Relaxed structures from a DFT study of an adatom of Si on free-standing monolayer 2H-MoTe2

They can include metastable forms and reference structures, such as a clean host or a free molecule. Learned potentials proposed many of the starting structures, and made any amorphous part.

A slab (Mo36SiTe72, charge -2), relaxed in rev-vdW-DF2:
109
Lattice="21.2289 0 0 -10.6145 18.3848 0 0 0 20" pbc="T T F"
Te 3.567 2.067 7.416
Te 17.667 2.072 7.414
Te 8.847 5.103 7.536
Te 12.385 5.103 7.537
Te -0.001 8.208 7.508
Te 10.616 8.159 7.55
Te -1.784 17.369 7.544
Te 1.792 17.37 7.544
Te 10.617 2.035 7.565
Te 7.049 2.054 7.584
Te 14.184 2.053 7.582
Te 5.295 5.086 7.583
Te 15.934 5.087 7.585
Te -3.514 8.161 7.559
Te 3.513 8.157 7.56
Te 7.062 8.16 7.56
Te 14.168 8.163 7.558
Te -5.296 11.234 7.561
Te -1.766 11.243 7.56
Te 1.769 11.242 7.561
Te 5.298 11.232 7.561
Te 8.854 11.231 7.584
Te 12.377 11.232 7.583
Te -7.097 14.292 7.596
Te -3.544 14.307 7.553
Te 0.004 14.321 7.573
Te 3.551 14.307 7.551
Te 7.099 14.289 7.592
Te 10.617 14.299 7.561
Te -1.734 5.046 7.678
Te 1.728 5.039 7.686
Te -5.395 17.385 7.679
Te 5.407 17.387 7.682
Te 0 2.04 7.77
Te -8.868 17.393 7.757
Te 8.871 17.388 7.758
Mo 7.113 0.018 9.378
Mo 14.123 0.02 9.377
Mo 3.506 0.307 9.449
Mo 17.736 0.317 9.449
Mo 5.224 3.021 9.407
Mo 16.006 3.019 9.406
Mo 8.849 3.086 9.362
Mo 12.386 3.086 9.361
Mo 3.561 6.144 9.383
Mo 7.101 6.113 9.364
Mo 10.616 6.114 9.356
Mo 14.129 6.119 9.363
Mo 17.67 6.148 9.382
Mo -0.007 6.307 9.406
Mo -5.285 9.19 9.363
Mo -1.737 9.203 9.371
Mo 1.736 9.2 9.371
Mo 5.284 9.187 9.363
Mo 8.848 9.166 9.364
Mo 12.385 9.166 9.364
Mo -7.062 12.229 9.382
Mo 7.064 12.228 9.382
Mo -3.524 12.271 9.369
Mo 0.002 12.267 9.364
Mo 3.527 12.272 9.369
Mo 10.617 12.281 9.402
Mo -5.302 15.233 9.402
Mo 5.308 15.231 9.401
Mo 8.893 15.183 9.445
Mo 12.338 15.192 9.446
Mo -1.788 15.34 9.368
Mo 1.796 15.341 9.367
Mo 0.003 18.358 9.36
Mo 2.043 2.903 9.453
Mo 19.188 2.919 9.451
Mo 0.001 0.007 9.612
Te -1.769 5.119 11.149
Te 1.763 5.113 11.143
Te -5.311 17.376 11.138
Te 5.323 17.379 11.134
Te 10.617 2.036 11.153
Te 7.089 2.056 11.177
Te 14.144 2.055 11.177
Te 0 2.283 11.237
Te 5.319 5.116 11.183
Te 8.855 5.105 11.182
Te 12.378 5.106 11.181
Te 15.91 5.116 11.179
Te 10.616 8.15 11.17
Te -3.523 8.181 11.182
Te 3.521 8.177 11.182
Te 7.064 8.16 11.163
Te 14.166 8.162 11.165
Te -5.282 11.217 11.178
Te -1.762 11.248 11.174
Te 1.765 11.247 11.173
Te 5.284 11.216 11.177
Te 8.841 11.198 11.177
Te 12.39 11.199 11.178
Te -7.05 14.226 11.223
Te 7.053 14.223 11.225
Te -3.513 14.291 11.207
Te 0.004 14.317 11.158
Te 3.52 14.291 11.207
Te -8.654 17.275 11.242
Te 8.655 17.271 11.236
Te -1.763 17.368 11.189
Te 1.771 17.368 11.189
Te -0.001 8.247 11.256
Te 10.617 14.231 11.313
Te 3.634 2.099 11.476
Te 17.601 2.105 11.476
Si -0.002 0.021 12.586
